Relaxed structures: I4/mmm TaNi2(110) on Fm-3m Au(111)

3 cells of TaNi2(110) on 7 of Au(111), with [3-31] along [2-31]; the film is strained by +0.2% and −1.5% in the plane and +0.7% along its normal. The learned potential PET-MAD placed the film on the substrate, for up to three pairs of terminations. DFT then relaxed up to 6 Å on each side of the interface, with the rest of the substrate held and the rest of the film rigid, and the same atoms of each slab alone.

The interface (35 Au, 36 Ni and 18 Ta atoms), relaxed in r2SCAN+rVV10:
89
Lattice="-1.4537 7.5535 0 -5.8147 -5.0357 0 0 0 38.4" pbc="T T F"
Au -5.813 -3.36 7.691
Au -4.359 -0.842 7.691
Au -1.452 -0.842 7.691
Au -5.813 1.676 7.691
Au -2.906 1.676 7.691
Au -4.359 4.194 7.691
Au -1.452 4.194 7.691
Au -4.361 -2.522 10.119
Au -5.814 -0.004 10.119
Au -2.907 -0.004 10.119
Au -4.361 2.514 10.119
Au -1.454 2.514 10.119
Au -2.907 5.032 10.119
Au -1.453 7.55 10.119
Au -5.815 -1.679 12.49
Au -2.907 -1.679 12.49
Au -4.361 0.839 12.49
Au -1.454 0.839 12.49
Au -5.815 3.357 12.49
Au -2.907 3.357 12.49
Au -1.454 5.875 12.49
Au -5.823 -3.381 14.755
Au -4.309 4.169 14.842
Au -1.432 4.253 14.839
Au -4.359 -0.838 14.873
Au -1.487 -0.845 14.871
Au -5.808 1.694 14.929
Au -2.907 1.683 14.908
Au -4.359 -2.702 17.093
Au -1.307 2.638 17.129
Au -0.143 0.028 17.232
Au -2.97 -0.046 17.322
Au -5.798 0.072 17.333
Au -2.93 5.037 17.343
Au -4.26 2.475 17.4
Ni -5.675 -3.511 19.471
Ta -3.659 -1.829 19.508
Ni -1.723 -0.19 19.634
Ni -4.223 0.671 19.617
Ta -6.609 1.485 19.605
Ta -2.334 2.349 19.565
Ni -6.144 -1.061 19.677
Ni -4.749 3.231 19.832
Ni -2.715 4.858 19.883
Ni -4.671 -2.706 21.668
Ni -2.738 -1.04 21.755
Ta -5.169 -0.198 21.807
Ta -0.785 0.671 21.767
Ni -3.216 1.483 21.781
Ni -1.311 3.163 21.793
Ni -5.65 2.306 21.898
Ta -3.72 4.01 21.917
Ni -1.752 5.709 21.918
Ni -5.649 -3.516 24.008
Ta -3.729 -1.844 24.029
Ni -6.154 -1.014 24.048
Ni -1.786 -0.176 24.01
Ni -4.207 0.676 24.04
Ta -2.256 2.326 24.047
Ta -6.628 1.508 24.079
Ni -4.696 3.185 24.116
Ni -2.754 4.866 24.116
Ni -4.678 -2.692 26.284
Ni -2.744 -1.033 26.284
Ta -5.165 -0.184 26.284
Ta -0.804 0.656 26.284
Ni -3.224 1.505 26.284
Ni -5.652 2.324 26.284
Ni -1.29 3.164 26.284
Ta -3.712 4.013 26.284
Ni -1.771 5.701 26.284
Ni -5.665 -3.548 28.522
Ta -3.712 -1.859 28.498
Ni -6.124 -1.006 28.518
Ni -1.763 -0.167 28.518
Ni -4.211 0.649 28.522
Ta -6.62 1.498 28.498
Ta -2.258 2.338 28.498
Ni -4.67 3.191 28.518
Ni -2.757 4.845 28.522
Ni -4.663 -2.687 30.639
Ni -2.755 -1.037 30.638
Ni -3.21 1.509 30.639
Ni -5.662 2.32 30.638
Ni -1.301 3.16 30.638
Ni -1.756 5.706 30.639
Ta -5.162 -0.182 30.698
Ta -0.801 0.658 30.698
Ta -3.709 4.015 30.698

The strained slab of I4/mmm TaNi2(110) alone (36 Ni and 18 Ta atoms), relaxed in r2SCAN+rVV10:
54
Lattice="-1.4537 7.5535 0 -5.8147 -5.0357 0 0 0 25.6" pbc="T T F"
Ta -3.712 -1.87 7.227
Ta -6.62 1.487 7.228
Ta -2.258 2.327 7.228
Ni -5.661 -3.555 7.339
Ni -6.128 -1.021 7.339
Ni -1.766 -0.181 7.339
Ni -4.208 0.64 7.339
Ni -4.673 3.175 7.34
Ni -2.755 4.838 7.339
Ni -4.651 -2.705 9.437
Ni -2.751 -1.06 9.435
Ni -3.198 1.492 9.435
Ni -5.659 2.297 9.437
Ni -1.297 3.136 9.437
Ni -1.743 5.687 9.436
Ta -5.159 -0.199 9.456
Ta -0.799 0.64 9.456
Ta -3.706 3.998 9.457
Ni -5.659 -3.531 11.687
Ta -3.719 -1.863 11.685
Ni -6.152 -1.021 11.687
Ni -1.791 -0.182 11.687
Ni -4.205 0.666 11.686
Ta -6.626 1.494 11.685
Ta -2.265 2.333 11.685
Ni -4.698 3.175 11.688
Ni -2.752 4.862 11.687
Ni -4.676 -2.704 13.911
Ni -2.743 -1.045 13.911
Ta -5.164 -0.196 13.911
Ta -0.803 0.643 13.911
Ni -3.223 1.492 13.911
Ni -5.65 2.312 13.911
Ni -1.289 3.151 13.911
Ta -3.71 4 13.911
Ni -1.769 5.689 13.911
Ni -5.663 -3.561 16.149
Ta -3.711 -1.871 16.125
Ni -6.122 -1.018 16.145
Ni -1.761 -0.179 16.145
Ni -4.21 0.636 16.149
Ta -6.618 1.486 16.125
Ta -2.257 2.325 16.125
Ni -4.669 3.178 16.145
Ni -2.756 4.832 16.149
Ni -4.662 -2.7 18.266
Ni -2.753 -1.049 18.265
Ta -5.161 -0.194 18.325
Ta -0.8 0.645 18.325
Ni -3.208 1.497 18.266
Ni -5.66 2.308 18.265
Ni -1.3 3.147 18.265
Ta -3.707 4.002 18.325
Ni -1.754 5.693 18.266
